Relaxed surfaces of Ti6BAs2 (P-62m)

Miller indices refer to the conventional cell with roughly a = 6.7 Å, c = 3.4 Å. A slab's termination, or an adsorbate's site, needn't be the most stable one. Unless it was free, the lattice is the bulk crystal's, which may come from another functional.

A (11-20) slab (6 As, 3 B and 18 Ti atoms), relaxed in r2SCAN with the first 14 atoms held:
27
Lattice="3.4297 0 0 0 11.5908 0 0 0 23.7478" pbc="T T F"
Ti 1.715 1.387 6.169
Ti 1.715 10.204 6.169
B 0 0 6.92
As 1.715 3.848 6.875
As 1.715 7.743 6.875
Ti 0 5.795 7.631
Ti 0 2.287 8.21
Ti 0 9.304 8.21
Ti 1.715 0 8.461
Ti 1.715 4.435 9.446
Ti 1.715 7.156 9.446
As 1.715 1.932 10.231
B 0 5.795 10.231
As 1.715 9.659 10.231
Ti 0 0 10.928
Ti 0 3.482 11.562
Ti 0 8.109 11.562
Ti 1.715 5.795 11.83
Ti 1.715 1.358 12.79
Ti 1.715 10.233 12.79
B 0 0 13.653
As 1.715 3.861 13.677
As 1.715 7.73 13.677
Ti 0 5.795 14.017
Ti 0 2.172 14.75
Ti 0 9.419 14.75
Ti 1.715 0 15.208

A (11-20) slab with F added as an adsorbate (12 As, 6 B, 1 F and 36 Ti atoms), relaxed in r2SCAN with the first 28 atoms held:
55
Lattice="6.8593 0 0 0 11.5908 0 0 0 23.7478" pbc="T T F"
Ti 1.715 1.387 6.169
Ti 5.144 1.387 6.169
Ti 1.715 10.204 6.169
Ti 5.144 10.204 6.169
B 0 0 6.92
B 3.43 0 6.92
As 1.715 3.848 6.875
As 5.144 3.848 6.875
As 1.715 7.743 6.875
As 5.144 7.743 6.875
Ti 0 5.795 7.631
Ti 3.43 5.795 7.631
Ti 0 2.287 8.21
Ti 3.43 2.287 8.21
Ti 0 9.304 8.21
Ti 3.43 9.304 8.21
Ti 1.715 0 8.461
Ti 5.144 0 8.461
Ti 1.715 4.435 9.446
Ti 5.144 4.435 9.446
Ti 1.715 7.156 9.446
Ti 5.144 7.156 9.446
As 1.715 1.932 10.231
As 5.144 1.932 10.231
B 0 5.795 10.231
B 3.43 5.795 10.231
As 1.715 9.659 10.231
As 5.144 9.659 10.231
Ti 3.431 -0.001 10.922
Ti 6.858 -0.001 10.922
Ti 0 3.483 11.559
Ti 3.43 3.483 11.559
Ti 0 8.111 11.569
Ti 3.43 8.111 11.569
Ti 1.715 5.787 11.826
Ti 5.144 5.807 11.837
Ti 5.144 1.348 12.789
Ti 1.715 1.351 12.803
Ti 1.715 10.226 12.772
Ti 5.144 10.233 12.803
As 1.715 7.718 13.628
As 1.715 3.86 13.678
As 5.144 3.86 13.657
As 5.144 7.75 13.731
B 0.003 11.575 13.659
B 3.426 11.575 13.659
Ti 3.431 5.794 14.013
Ti 6.858 5.794 14.013
Ti 3.441 2.184 14.752
Ti 6.848 2.184 14.752
Ti 0.06 9.398 14.813
Ti 3.37 9.398 14.813
Ti 5.144 0.001 15.186
Ti 1.715 11.581 15.194
F 1.715 9.74 16.157

A (11-20) slab with F added as an adsorbate (12 As, 6 B, 1 F and 36 Ti atoms), relaxed in r2SCAN with the first 28 atoms held:
55
Lattice="6.8593 0 0 0 11.5908 0 0 0 23.7478" pbc="T T F"
Ti 1.715 1.387 6.169
Ti 5.144 1.387 6.169
Ti 1.715 10.204 6.169
Ti 5.144 10.204 6.169
B 0 0 6.92
B 3.43 0 6.92
As 1.715 3.848 6.875
As 5.144 3.848 6.875
As 1.715 7.743 6.875
As 5.144 7.743 6.875
Ti 0 5.795 7.631
Ti 3.43 5.795 7.631
Ti 0 2.287 8.21
Ti 3.43 2.287 8.21
Ti 0 9.304 8.21
Ti 3.43 9.304 8.21
Ti 1.715 0 8.461
Ti 5.144 0 8.461
Ti 1.715 4.435 9.446
Ti 5.144 4.435 9.446
Ti 1.715 7.156 9.446
Ti 5.144 7.156 9.446
As 1.715 1.932 10.231
As 5.144 1.932 10.231
B 0 5.795 10.231
B 3.43 5.795 10.231
As 1.715 9.659 10.231
As 5.144 9.659 10.231
Ti 0 -0.001 10.945
Ti 3.43 0.001 10.931
Ti 0 3.482 11.558
Ti 3.43 3.483 11.554
Ti 0 8.107 11.564
Ti 3.43 8.112 11.551
Ti 1.714 5.793 11.827
Ti 5.145 5.793 11.827
Ti 1.739 1.369 12.794
Ti 5.12 1.369 12.794
Ti 1.725 10.227 12.803
Ti 5.134 10.227 12.803
B 0 0.024 13.559
B 3.43 0.028 13.736
As 1.726 3.866 13.664
As 5.133 3.866 13.664
As 1.729 7.714 13.666
As 5.13 7.714 13.666
Ti 0 5.799 13.999
Ti 3.43 5.801 14.02
Ti 0 2.212 14.715
Ti 0 9.315 14.701
Ti 3.43 9.433 14.702
Ti 3.43 2.184 14.772
Ti 1.585 11.576 15.253
Ti 5.274 11.576 15.253
F 0 10.602 16.297

A (11-20) slab with F added as an adsorbate (12 As, 6 B, 1 F and 36 Ti atoms), relaxed in r2SCAN with the first 26 atoms held:
55
Lattice="6.8593 0 0 0 11.5908 0 0 0 23.7478" pbc="T T F"
Ti 1.715 0 6.046
Ti 5.144 0 6.046
Ti 0 2.175 6.504
Ti 3.43 2.175 6.504
Ti 0 9.415 6.504
Ti 3.43 9.415 6.504
Ti 0 5.795 7.248
Ti 3.43 5.795 7.248
B 0 0 7.597
B 3.43 0 7.597
As 1.715 3.864 7.58
As 5.144 3.864 7.58
As 1.715 7.727 7.58
As 5.144 7.727 7.58
Ti 1.715 1.359 8.462
Ti 5.144 1.359 8.462
Ti 1.715 10.232 8.462
Ti 5.144 10.232 8.462
Ti 1.715 5.795 9.446
Ti 5.144 5.795 9.446
Ti 0 3.495 9.688
Ti 3.43 3.495 9.688
Ti 0 8.096 9.688
Ti 3.43 8.096 9.688
Ti 0 0 10.327
Ti 3.43 0 10.327
As 1.715 1.948 11
As 5.145 1.937 11.011
As 1.715 9.643 11
As 5.145 9.652 11.011
B 3.431 5.795 11.062
B 6.858 5.796 11.061
Ti 1.715 4.441 11.831
Ti 5.145 4.437 11.84
Ti 1.715 7.15 11.832
Ti 5.145 7.153 11.84
Ti 1.715 0.001 12.739
Ti 5.144 11.589 12.773
Ti 3.434 2.291 13.039
Ti 6.855 2.291 13.04
Ti 3.434 9.299 13.04
Ti 6.855 9.299 13.04
Ti 3.44 5.794 13.657
Ti 6.849 5.794 13.658
B 0.013 0 14.267
B 3.416 0 14.267
As 5.145 3.808 14.409
As 1.715 3.851 14.384
As 1.715 7.739 14.385
As 5.145 7.779 14.407
Ti 1.715 1.367 15.025
Ti 1.715 10.225 15.025
Ti 5.144 1.315 15.173
Ti 5.144 10.265 15.167
F 5.145 11.579 16.699

A (10-10) slab (4 As, 2 B and 12 Ti atoms), relaxed in r2SCAN:
18
Lattice="3.4297 0 0 0 6.692 0 0 0 25.0964" pbc="T T F"
Ti 0 5.274 7.601
As 1.715 3.325 7.733
Ti 1.715 0.791 8.224
B 0 0.057 9.572
Ti 0 2.658 9.653
Ti 1.715 5.151 9.673
Ti 1.715 0.791 10.994
As 1.715 3.352 11.594
Ti 0 5.369 11.954
Ti 0 2.023 13.142
As 1.715 0.006 13.503
Ti 1.715 4.137 14.102
Ti 1.715 1.805 15.423
Ti 0 6.004 15.443
B 0 3.403 15.525
Ti 1.715 4.137 16.873
As 1.715 6.671 17.363
Ti 0 1.928 17.496

A (10-10) slab with F added as an adsorbate (8 As, 4 B, 1 F and 24 Ti atoms), relaxed in r2SCAN with the first 18 atoms held:
37
Lattice="-6.8593 0 0 -3.4297 -6.692 0 0 0 25.0964" pbc="T T F"
Ti -6.859 -1.418 6.351
Ti -3.43 -1.418 6.351
As -8.574 -3.367 6.483
As -5.144 -3.367 6.483
Ti -8.574 -5.901 6.974
Ti -5.144 -5.901 6.974
B -6.859 -6.634 8.322
B -3.43 -6.634 8.322
Ti -6.859 -4.033 8.403
Ti -3.43 -4.033 8.403
Ti -5.144 -1.541 8.423
Ti -1.715 -1.541 8.423
Ti -8.574 -5.901 9.744
Ti -5.144 -5.901 9.744
As -5.144 -3.34 10.344
As -1.715 -3.34 10.344
Ti -6.859 -1.323 10.704
Ti -3.43 -1.323 10.704
Ti -6.862 -4.672 11.886
Ti -3.427 -4.672 11.886
As -1.715 -0.005 12.247
As -8.574 -6.677 12.261
Ti -5.144 -2.552 12.857
Ti -1.715 -2.557 12.862
Ti -5.144 -4.903 14.143
Ti -8.574 -4.872 14.204
Ti -6.843 -0.679 14.196
Ti -3.446 -0.679 14.196
B -6.849 -3.282 14.301
B -3.44 -3.282 14.301
Ti -5.144 -2.542 15.632
Ti -1.715 -2.539 15.608
As -8.574 -6.65 16.132
As -1.715 -0.029 16.094
Ti -6.771 -4.701 16.316
Ti -3.518 -4.701 16.316
F -5.144 -3.741 17.35

A (10-10) slab with F added as an adsorbate (8 As, 4 B, 1 F and 24 Ti atoms), relaxed in r2SCAN with the first 18 atoms held:
37
Lattice="-6.8593 0 0 -3.4297 -6.692 0 0 0 25.0964" pbc="T T F"
Ti -6.859 -1.418 6.351
Ti -3.43 -1.418 6.351
As -8.574 -3.367 6.483
As -5.144 -3.367 6.483
Ti -8.574 -5.901 6.974
Ti -5.144 -5.901 6.974
B -6.859 -6.634 8.322
B -3.43 -6.634 8.322
Ti -6.859 -4.033 8.403
Ti -3.43 -4.033 8.403
Ti -5.144 -1.541 8.423
Ti -1.715 -1.541 8.423
Ti -8.574 -5.901 9.744
Ti -5.144 -5.901 9.744
As -5.144 -3.34 10.344
As -1.715 -3.34 10.344
Ti -6.859 -1.323 10.704
Ti -3.43 -1.323 10.704
Ti -6.859 -4.67 11.894
Ti -3.43 -4.657 11.903
As -8.579 -6.681 12.255
As -5.14 -6.681 12.255
Ti -5.174 -2.548 12.841
Ti -1.685 -2.548 12.841
B -3.43 -3.324 14.141
Ti -8.578 -4.893 14.184
Ti -5.141 -4.894 14.184
Ti -6.859 -0.698 14.212
Ti -3.43 -0.684 14.162
B -6.859 -3.242 14.312
Ti -5.051 -2.595 15.641
Ti -1.808 -2.595 15.641
As -5.13 -0.061 16.118
As -1.729 -0.061 16.118
Ti -3.429 -4.864 16.242
Ti -6.859 -4.809 16.195
F -3.43 -3.008 17.028

A (11-20) slab with H added as an adsorbate (12 As, 6 B, 1 H and 36 Ti atoms), relaxed in r2SCAN with the first 28 atoms held:
55
Lattice="6.8593 0 0 0 11.5908 0 0 0 23.7478" pbc="T T F"
Ti 1.715 1.387 6.169
Ti 5.144 1.387 6.169
Ti 1.715 10.204 6.169
Ti 5.144 10.204 6.169
B 0 0 6.92
B 3.43 0 6.92
As 1.715 3.848 6.875
As 5.144 3.848 6.875
As 1.715 7.743 6.875
As 5.144 7.743 6.875
Ti 0 5.795 7.631
Ti 3.43 5.795 7.631
Ti 0 2.287 8.21
Ti 3.43 2.287 8.21
Ti 0 9.304 8.21
Ti 3.43 9.304 8.21
Ti 1.715 0 8.461
Ti 5.144 0 8.461
Ti 1.715 4.435 9.446
Ti 5.144 4.435 9.446
Ti 1.715 7.156 9.446
Ti 5.144 7.156 9.446
As 1.715 1.932 10.231
As 5.144 1.932 10.231
B 0 5.795 10.231
B 3.43 5.795 10.231
As 1.715 9.659 10.231
As 5.144 9.659 10.231
Ti 0 0 10.938
Ti 3.43 11.59 10.923
Ti 0 3.482 11.56
Ti 3.43 3.482 11.557
Ti 0 8.108 11.561
Ti 3.43 8.107 11.554
Ti 1.714 5.794 11.828
Ti 5.146 5.794 11.828
Ti 1.736 1.36 12.794
Ti 5.124 1.36 12.794
Ti 1.736 10.232 12.799
Ti 5.124 10.232 12.799
B 0 11.582 13.575
As 1.722 3.866 13.675
As 5.137 3.866 13.675
As 1.728 7.725 13.669
As 5.132 7.725 13.669
B 3.43 11.583 13.742
Ti 0 5.799 14
Ti 3.43 5.787 14.023
Ti 0 2.212 14.728
Ti 3.43 2.172 14.735
Ti 0 9.388 14.724
Ti 3.43 9.417 14.764
Ti 1.576 0.024 15.231
Ti 5.283 0.024 15.231
H 0 0.929 16.146

A (11-20) slab with H added as an adsorbate (12 As, 6 B, 1 H and 36 Ti atoms), relaxed in r2SCAN with the first 28 atoms held:
55
Lattice="6.8593 0 0 0 11.5908 0 0 0 23.7478" pbc="T T F"
Ti 1.715 1.387 6.169
Ti 5.144 1.387 6.169
Ti 1.715 10.204 6.169
Ti 5.144 10.204 6.169
B 0 0 6.92
B 3.43 0 6.92
As 1.715 3.848 6.875
As 5.144 3.848 6.875
As 1.715 7.743 6.875
As 5.144 7.743 6.875
Ti 0 5.795 7.631
Ti 3.43 5.795 7.631
Ti 0 2.287 8.21
Ti 3.43 2.287 8.21
Ti 0 9.304 8.21
Ti 3.43 9.304 8.21
Ti 1.715 0 8.461
Ti 5.144 0 8.461
Ti 1.715 4.435 9.446
Ti 5.144 4.435 9.446
Ti 1.715 7.156 9.446
Ti 5.144 7.156 9.446
As 1.715 1.932 10.231
As 5.144 1.932 10.231
B 0 5.795 10.231
B 3.43 5.795 10.231
As 1.715 9.659 10.231
As 5.144 9.659 10.231
Ti 3.431 -0.001 10.923
Ti 6.858 -0.001 10.923
Ti 3.431 3.483 11.56
Ti 6.858 3.483 11.56
Ti 3.43 8.113 11.567
Ti 6.859 8.113 11.567
Ti 1.715 5.79 11.828
Ti 5.144 5.806 11.837
Ti 5.144 1.346 12.789
Ti 1.715 1.353 12.799
Ti 1.715 10.224 12.777
Ti 5.144 10.227 12.798
As 1.715 7.717 13.646
As 1.715 3.857 13.677
As 5.144 3.858 13.66
As 5.144 7.743 13.723
B 0 11.578 13.651
B 3.43 11.578 13.651
Ti 3.432 5.79 14.016
Ti 6.857 5.79 14.016
Ti 3.442 2.179 14.751
Ti 6.847 2.179 14.751
Ti 0.056 9.395 14.788
Ti 3.373 9.395 14.788
Ti 1.715 11.576 15.183
Ti 5.144 11.576 15.199
H 1.715 9.757 15.93

A (11-20) slab with N added as an adsorbate (12 As, 6 B, 1 N and 36 Ti atoms), relaxed in r2SCAN with the first 26 atoms held:
55
Lattice="6.8593 0 0 0 11.5908 0 0 0 23.7478" pbc="T T F"
Ti 1.715 0 6.046
Ti 5.144 0 6.046
Ti 0 2.175 6.504
Ti 3.43 2.175 6.504
Ti 0 9.415 6.504
Ti 3.43 9.415 6.504
Ti 0 5.795 7.248
Ti 3.43 5.795 7.248
B 0 0 7.597
B 3.43 0 7.597
As 1.715 3.864 7.58
As 5.144 3.864 7.58
As 1.715 7.727 7.58
As 5.144 7.727 7.58
Ti 1.715 1.359 8.462
Ti 5.144 1.359 8.462
Ti 1.715 10.232 8.462
Ti 5.144 10.232 8.462
Ti 1.715 5.795 9.446
Ti 5.144 5.795 9.446
Ti 0 3.495 9.688
Ti 3.43 3.495 9.688
Ti 0 8.096 9.688
Ti 3.43 8.096 9.688
Ti 0 0 10.327
Ti 3.43 0 10.327
As 1.708 1.942 11.004
As 5.151 1.942 11.004
As 1.708 9.649 11.004
As 5.151 9.649 11.004
B 0 5.795 11.06
B 3.43 5.795 11.058
Ti 1.711 4.44 11.834
Ti 5.148 4.44 11.834
Ti 1.711 7.151 11.834
Ti 5.148 7.151 11.834
Ti 1.635 0 12.757
Ti 5.224 0 12.757
Ti 3.429 2.282 13.002
Ti 3.429 9.309 13.002
Ti 0 2.299 13.066
Ti 0 9.292 13.066
Ti 0 5.795 13.644
Ti 3.429 5.795 13.669
B 3.429 0 14.094
B 0 0 14.439
As 1.725 3.823 14.394
As 5.134 3.823 14.394
As 1.725 7.768 14.394
As 5.134 7.768 14.394
Ti 1.892 1.352 15.11
Ti 4.966 1.352 15.11
Ti 1.892 10.239 15.111
Ti 4.967 10.239 15.11
N 3.429 0 15.666
